Relaxed structures from a DFT study of one K atom on free-standing monolayer 1T-HfS2 with one S vacancy in the upper face

They can include metastable forms and reference structures, such as a clean host or a free molecule. Learned potentials proposed many of the starting structures, and made any amorphous part.

A slab (Hf16KS31, net moment 1 μB), relaxed in r2SCAN+rVV10:
48
Lattice="14.5334 0 0 -7.2667 12.5863 0 0 0 17" pbc="T T F"
S -0.036 2.118 6.22
S 3.756 2.196 6.21
S 10.76 2.179 6.25
S 7.243 8.236 6.21
S -5.462 11.545 6.191
S 5.415 11.56 6.221
S -1.869 5.256 6.346
S -3.667 8.362 6.336
S -0.016 8.401 6.338
S -1.808 11.582 6.337
S 1.781 11.578 6.346
S 7.258 2.143 6.423
S 5.459 5.239 6.406
S 9.041 5.23 6.423
S 1.825 5.259 6.354
S 3.625 8.377 6.353
Hf 1.949 1.16 7.391
Hf 7.237 10.319 7.39
Hf 12.545 1.148 7.476
Hf -0.015 4.219 7.74
Hf -3.619 10.48 7.688
Hf 3.606 10.489 7.74
Hf 5.476 1.066 7.819
Hf 9.027 1.055 7.848
Hf 3.639 4.241 7.829
Hf 10.867 4.242 7.848
Hf 1.804 7.35 7.785
Hf 5.414 7.316 7.829
Hf 9.081 7.312 7.818
Hf -1.826 7.351 7.778
Hf -0.012 10.492 7.776
Hf 7.244 4.21 7.922
S 3.468 0.029 9.094
S 11.014 0.03 9.134
S 1.752 3.002 9.123
S 12.747 3.034 9.134
S 5.544 9.568 9.123
S 8.976 9.567 9.094
S -0.016 6.27 9.211
S -1.874 9.472 9.21
S 1.828 9.464 9.21
S 5.402 3.133 9.293
S 9.091 3.142 9.311
S -3.641 6.321 9.293
S 3.599 6.312 9.294
S 7.254 6.341 9.294
S -0.028 12.578 9.293
K -6.53 12.156 10.809

A slab (Hf16KS31, net moment 1 μB), relaxed in r2SCAN+rVV10:
48
Lattice="14.5334 0 0 -7.2667 12.5863 0 0 0 17" pbc="T T F"
S -0.006 2.097 6.189
S 3.776 2.172 6.214
S 10.756 2.167 6.213
S -5.462 11.515 6.209
S 5.449 11.514 6.215
S -1.857 5.237 6.321
S 1.852 5.243 6.335
S 7.261 8.234 6.253
S -3.656 8.343 6.348
S 0.002 8.378 6.34
S -1.8 11.557 6.342
S 1.8 11.554 6.336
S 7.265 2.118 6.421
S 5.482 5.224 6.4
S 9.047 5.225 6.42
S 3.647 8.348 6.354
Hf 1.972 1.128 7.386
Hf 12.559 1.121 7.393
Hf 7.26 10.296 7.467
Hf 0.004 4.212 7.697
Hf -3.613 10.465 7.72
Hf 3.622 10.466 7.737
Hf 5.483 1.042 7.83
Hf 9.043 1.038 7.831
Hf 3.664 4.221 7.817
Hf 10.871 4.222 7.817
Hf -1.814 7.337 7.769
Hf 1.821 7.332 7.781
Hf 5.428 7.293 7.846
Hf 9.101 7.3 7.847
Hf -0.001 10.476 7.77
Hf 7.258 4.188 7.919
S 3.476 0.02 9.098
S 11.052 0.025 9.105
S 1.759 2.995 9.114
S 12.769 3 9.099
S 5.534 9.54 9.144
S 9.003 9.54 9.123
S -0.001 6.241 9.194
S -1.846 9.447 9.217
S 1.842 9.447 9.208
S 5.415 3.118 9.297
S 9.12 3.12 9.302
S -3.612 6.287 9.284
S 3.607 6.289 9.29
S 7.269 6.314 9.305
S -0.002 12.563 9.283
K 0.007 0.873 10.811

A slab (Hf16KS31, net moment 1 μB), relaxed in r2SCAN+rVV10:
48
Lattice="14.5334 0 0 -7.2667 12.5863 0 0 0 17" pbc="T T F"
S 3.778 2.19 5.9
S 10.751 2.18 5.853
S 7.258 8.219 5.903
S 9.044 5.238 6.046
S -1.81 5.254 6.026
S -1.808 11.544 6.05
S 1.812 11.53 6.025
S 0 2.034 6.068
S 7.249 2.128 6.06
S 5.453 5.239 6.067
S 1.835 5.261 6.052
S -3.634 8.377 6.061
S 0.007 8.381 6.05
S 3.629 8.359 6.064
S -5.514 11.575 6.07
S 5.503 11.57 6.063
Hf 2.081 1.208 7.211
Hf 12.454 1.207 7.162
Hf 7.266 10.181 7.215
Hf 10.867 4.279 7.447
Hf 5.513 1.046 7.522
Hf 8.997 1.037 7.454
Hf 0.02 4.226 7.458
Hf 7.239 4.211 7.541
Hf 3.662 4.26 7.54
Hf -1.814 7.349 7.483
Hf 1.807 7.345 7.504
Hf 5.41 7.282 7.541
Hf 9.118 7.282 7.518
Hf -3.623 10.484 7.475
Hf -0.005 10.481 7.479
Hf 3.613 10.453 7.455
S 3.558 0.044 8.848
S 10.973 0.042 8.833
S 12.715 3.063 8.846
S 1.802 3.06 8.862
S 9.089 3.147 8.943
S -0.011 6.269 8.936
S -1.836 9.454 8.941
S 1.834 9.465 8.946
S 5.517 9.501 8.859
S 9.009 9.486 8.856
S 7.284 0.013 8.992
S 5.448 3.145 8.974
S 3.624 6.304 9.025
S 7.27 6.3 8.964
S 10.904 6.281 8.992
K 10.883 2.098 11.147

A slab (Hf16KS31, net moment 1 μB), relaxed in r2SCAN+rVV10:
48
Lattice="14.5334 0 0 -7.2667 12.5863 0 0 0 17" pbc="T T F"
S -0.006 2.12 6.242
S -5.443 11.532 6.241
S 5.428 11.53 6.244
S 3.778 2.189 6.272
S 10.75 2.184 6.272
S 7.259 8.22 6.274
S -1.857 5.25 6.403
S 1.848 5.253 6.41
S -3.654 8.354 6.405
S -0.001 8.391 6.396
S 3.642 8.359 6.411
S -1.795 11.572 6.405
S 1.792 11.568 6.404
S 7.263 2.135 6.491
S 5.476 5.229 6.478
S 9.049 5.229 6.491
Hf 1.968 1.143 7.44
Hf 12.561 1.138 7.447
Hf 7.26 10.31 7.445
Hf 0.003 4.212 7.779
Hf -1.814 7.346 7.837
Hf 1.819 7.34 7.849
Hf -3.614 10.477 7.764
Hf -0.003 10.484 7.837
Hf 3.62 10.477 7.781
Hf 9.042 1.048 7.895
Hf 5.482 1.051 7.893
Hf 3.653 4.229 7.895
Hf 10.879 4.231 7.894
Hf 5.429 7.308 7.897
Hf 9.097 7.313 7.895
Hf 7.256 4.201 7.994
S 3.467 0.024 9.153
S 11.061 0.029 9.16
S 1.755 2.988 9.171
S 12.773 2.993 9.16
S 5.555 9.571 9.174
S 8.98 9.571 9.155
S -0.002 6.252 9.264
S -1.856 9.462 9.27
S 1.85 9.461 9.264
S 5.416 3.125 9.363
S 9.116 3.127 9.363
S -3.619 6.302 9.356
S 3.613 6.304 9.363
S 7.268 6.332 9.364
S -0.002 12.569 9.356
K 0.021 0.009 10.759

A slab (Hf16KS31, net moment 1 μB), relaxed in r2SCAN+rVV10:
48
Lattice="14.5334 0 0 -7.2667 12.5863 0 0 0 17" pbc="T T F"
K 7.278 10.556 5.844
S 3.776 2.174 8.035
S 10.754 2.175 8.029
S 7.266 8.275 8.108
S -0.001 2.009 8.199
S 7.266 2.114 8.216
S -1.832 5.251 8.156
S 1.831 5.253 8.161
S 5.474 5.25 8.204
S 9.057 5.25 8.211
S -3.656 8.389 8.212
S 0 8.39 8.167
S 3.652 8.389 8.211
S -1.826 11.538 8.204
S 1.824 11.535 8.197
S -5.547 11.542 8.286
S 5.542 11.54 8.285
Hf 2.081 1.232 9.377
Hf 12.448 1.228 9.368
Hf 0 4.214 9.586
Hf -1.807 7.333 9.608
Hf 1.806 7.334 9.611
Hf 7.26 10.153 9.563
Hf 0 10.483 9.616
Hf 9.011 1.05 9.675
Hf 5.518 1.052 9.675
Hf 7.263 4.197 9.703
Hf 3.667 4.271 9.653
Hf 10.866 4.269 9.652
Hf 5.391 7.265 9.71
Hf 9.136 7.267 9.71
Hf -3.595 10.466 9.671
Hf 3.595 10.466 9.672
S 3.553 0.051 10.997
S 10.976 0.054 10.996
S 1.805 3.079 10.995
S 12.721 3.078 10.984
S -0.003 6.268 11.047
S 5.433 3.15 11.103
S 9.095 3.15 11.105
S 7.264 6.296 11.117
S -1.814 9.435 11.091
S 1.808 9.435 11.085
S 5.465 9.463 11.099
S 9.062 9.461 11.088
S -0.003 12.581 11.143
S -3.603 6.295 11.155
S 3.592 6.297 11.156

A slab (Hf16KS31, net moment 1 μB), relaxed in r2SCAN+rVV10:
48
Lattice="14.5334 0 0 -7.2667 12.5863 0 0 0 17" pbc="T T F"
K -0.001 4.231 5.883
S 3.77 2.193 7.993
S 10.761 2.193 7.988
S 7.266 8.217 7.998
S 0.001 8.366 8.143
S -1.813 11.544 8.128
S 1.81 11.54 8.118
S -0.001 2.06 8.2
S 7.265 2.123 8.155
S -1.806 5.236 8.181
S 1.807 5.236 8.186
S 5.459 5.228 8.161
S 9.074 5.23 8.169
S -3.628 8.37 8.158
S 3.624 8.369 8.156
S -5.517 11.591 8.172
S 5.515 11.59 8.17
Hf 2.098 1.209 9.336
Hf 12.431 1.204 9.328
Hf 7.26 10.176 9.317
Hf 5.528 1.044 9.609
Hf 9.005 1.041 9.605
Hf 5.404 7.275 9.627
Hf 9.124 7.278 9.631
Hf -1.818 7.368 9.614
Hf 1.817 7.368 9.615
Hf -3.619 10.486 9.566
Hf 0 10.492 9.561
Hf 3.62 10.488 9.564
Hf 0 4.21 9.721
Hf 7.265 4.194 9.655
Hf 3.687 4.254 9.657
Hf 10.846 4.251 9.655
S 3.578 0.039 10.944
S 10.95 0.04 10.942
S 9.009 9.49 10.943
S 1.828 3.046 11.006
S 12.697 3.045 10.994
S -1.834 9.472 11.039
S 1.828 9.472 11.03
S 5.518 9.49 10.951
S 5.452 3.132 11.068
S 9.075 3.132 11.073
S -3.632 6.304 11.117
S -0.003 6.306 11.072
S 3.618 6.307 11.117
S 7.263 6.303 11.053
S -0.004 12.581 11.088

A slab (Hf16KS31, net moment 1 μB), relaxed in r2SCAN+rVV10:
48
Lattice="14.5334 0 0 -7.2667 12.5863 0 0 0 17" pbc="T T F"
K -7.263 12.584 5.874
S 3.766 2.173 8.03
S 10.766 2.175 8.021
S 7.268 8.238 8.03
S 0.002 8.389 8.145
S 0 2.027 8.213
S 7.266 2.117 8.192
S -1.822 5.242 8.155
S 1.824 5.244 8.166
S 5.468 5.234 8.177
S 9.066 5.235 8.191
S -3.642 8.384 8.172
S 3.638 8.384 8.168
S -1.816 11.547 8.171
S 1.815 11.543 8.155
S -5.518 11.577 8.215
S 5.511 11.573 8.213
Hf 2.097 1.225 9.4
Hf 12.43 1.216 9.385
Hf 7.256 10.157 9.4
Hf 0 4.242 9.618
Hf 3.67 4.272 9.649
Hf -1.812 7.34 9.587
Hf 1.813 7.343 9.589
Hf 5.402 7.271 9.649
Hf -3.588 10.462 9.617
Hf 0.003 10.486 9.586
Hf 3.593 10.465 9.617
Hf 5.527 1.049 9.654
Hf 9.004 1.044 9.651
Hf 7.266 4.196 9.684
Hf 10.865 4.268 9.65
Hf 9.122 7.274 9.654
S 3.567 0.029 10.985
S 10.96 0.033 10.985
S 1.802 3.081 11.003
S 12.718 3.078 10.986
S -0.005 6.293 11.048
S 1.815 9.444 11.049
S 5.5 9.486 11.003
S 9.026 9.484 10.986
S 5.438 3.146 11.083
S 9.088 3.144 11.091
S -3.623 6.306 11.126
S 3.607 6.309 11.126
S 7.262 6.305 11.082
S -1.825 9.445 11.06
S -0.006 12.572 11.126
